Relaxed crystal structures

KHg(CN)2I (Cmcm), relaxed in r2SCAN+rVV10:
{"group": "Cmcm", "cell": {"a": 4.394, "b": 15.983, "c": 9.54}, "sites": [["K", "4c", 0, 0.2373, 0.25], ["Hg", "4a", 0, 0, 0], ["C", "8f", 0, 0.123, 0.5563], ["N", "8f", 0, 0.1933, 0.5857], ["I", "4c", 0, 0.553, 0.25]]}

Hg2(CN)Cl (P4mm), relaxed in r2SCAN+rVV10:
{"group": "P4mm", "cell": {"a": 4.107, "c": 8.078}, "sites": [["Hg", "1a", 0, 0, 0], ["Hg", "1a", 0, 0, 0.3177], ["C", "1a", 0, 0, 0.5854], ["N", "1a", 0, 0, 0.7282], ["Cl", "1b", 0.5, 0.5, -0.0319]]}

Hg2(CN)Cl (P4/nmm), relaxed in r2SCAN+rVV10:
{"group": "P4/nmm", "origin": 1, "cell": {"a": 5.802, "c": 8.12}, "sites": [["Hg", "2c", 0, 0.5, 0.0281], ["Hg", "2c", 0, 0.5, 0.3432], ["C", "2c", 0, 0.5, 0.6114], ["N", "2c", 0, 0.5, 0.7538], ["Cl", "2a", 0, 0, 0]]}

Ag2Hg(CN)2Br2 (P4mm), relaxed in r2SCAN+rVV10:
{"group": "P4mm", "cell": {"a": 4.662, "c": 10.551}, "sites": [["Ag", "1a", 0, 0, 0.25], ["C", "1a", 0, 0, 0.4422], ["N", "1a", 0, 0, 0.5527], ["Ag", "1a", 0, 0, 0.7522], ["C", "1a", 0, 0, 0.9442], ["N", "1a", 0, 0, 0.054], ["Hg", "1b", 0.5, 0.5, 0.479], ["Br", "1b", 0.5, 0.5, 0.2485], ["Br", "1b", 0.5, 0.5, 0.709]]}

HgZn(CN)2I (Cm), relaxed in r2SCAN+rVV10:
{"group": "Cm", "cell": {"a": 14.915, "b": 7.993, "c": 8.561, "beta": 129.24}, "sites": [["Zn", "2a", 0, 0, 0], ["Zn", "2a", 0.2317, 0, 0.7574], ["C", "2a", 0.0872, 0, 0.9007], ["N", "2a", 0.1385, 0, 0.8418], ["N", "2a", 0.1275, 0, 0.4623], ["C", "2a", 0.0835, 0, 0.2928], ["C", "4b", 0.3297, 0.2008, 0.8452], ["N", "4b", 0.3931, 0.3101, 0.8945], ["I", "2a", 0.4027, 0, 0.5153], ["Hg", "2a", 0.531, 0, 0.4028], ["Hg", "2a", 0.6515, 0, 0.28], ["I", "2a", 0.7679, 0, 0.1444]]}

Hg2Zn3(CN)4Cl2 (Cm), relaxed in r2SCAN+rVV10:
{"group": "Cm", "cell": {"a": 15.521, "b": 7.281, "c": 8.261, "beta": 122.46}, "sites": [["Zn", "2a", 0, 0, 0], ["Zn", "2a", 0.2274, 0, 0.727], ["C", "2a", 0.0865, 0, 0.8904], ["N", "2a", 0.1405, 0, 0.8344], ["N", "2a", 0.1311, 0, 0.45], ["C", "2a", 0.0805, 0, 0.2847], ["C", "4b", 0.3279, 0.2062, 0.8279], ["N", "4b", 0.4009, 0.2964, 0.9029], ["Cl", "2a", 0.3779, 0, 0.5186], ["Hg", "2a", 0.4602, 0, 0.337], ["Zn", "2a", 0.5157, 0, 0.1133], ["Hg", "2a", 0.5857, 0, -0.0885], ["Cl", "2a", 0.655, 0, -0.293]]}

Hg3Zn2(CN)4Cl2 (Cm), relaxed in r2SCAN:
{"group": "Cm", "cell": {"a": 15.599, "b": 7.926, "c": 8.753, "beta": 132.62}, "sites": [["Zn", "2a", 0, 0, 0], ["Zn", "2a", 0.2294, 0, 0.7736], ["C", "2a", 0.0909, 0, 0.9151], ["N", "2a", 0.143, 0, 0.8649], ["N", "2a", 0.1165, 0, 0.4661], ["C", "2a", 0.0803, 0, 0.2992], ["C", "4b", 0.3292, 0.2015, 0.8537], ["N", "4b", 0.3928, 0.3061, 0.8916], ["Cl", "2a", 0.3895, 0, 0.5915], ["Hg", "2a", 0.4898, 0, 0.4728], ["Hg", "2a", 0.5653, 0, 0.2848], ["Hg", "2a", 0.6294, 0, 0.0776], ["Cl", "2a", 0.7099, 0, -0.078]]}

Hg2Zn3(CN)4Cl2 (Cm), relaxed in r2SCAN+rVV10:
{"group": "Cm", "cell": {"a": 15.297, "b": 7.778, "c": 8.892, "beta": 134.18}, "sites": [["Zn", "2a", 0, 0, 0], ["Zn", "2a", 0.215, 0, 0.754], ["C", "2a", 0.0885, 0, 0.9141], ["N", "2a", 0.1331, 0, 0.85], ["N", "2a", 0.0962, 0, 0.4458], ["C", "2a", 0.0694, 0, 0.288], ["C", "4b", 0.3176, 0.2027, 0.8351], ["N", "4b", 0.3854, 0.3063, 0.8761], ["Cl", "2a", 0.3589, 0, 0.5203], ["Zn", "2a", 0.5355, 0, 0.6275], ["Hg", "2a", 0.5828, 0, 0.411], ["Hg", "2a", 0.6416, 0, 0.1836], ["Cl", "2a", 0.7062, 0, -0.0313]]}

Hg2Zn3(CN)4Cl2 (C222), relaxed in r2SCAN+rVV10:
{"group": "C222", "cell": {"a": 6.998, "b": 13.886, "c": 8.907}, "sites": [["Zn", "2a", 0, 0, 0], ["Zn", "4k", 0.25, 0.25, 0.3656], ["C", "8l", 0.1289, 0.0909, 0.1414], ["N", "8l", 0.1725, 0.1471, 0.231], ["Cl", "4h", 0, 0.3131, 0.5], ["Hg", "2b", 0, 0.5, 0], ["Hg", "2d", 0, 0, 0.5]]}
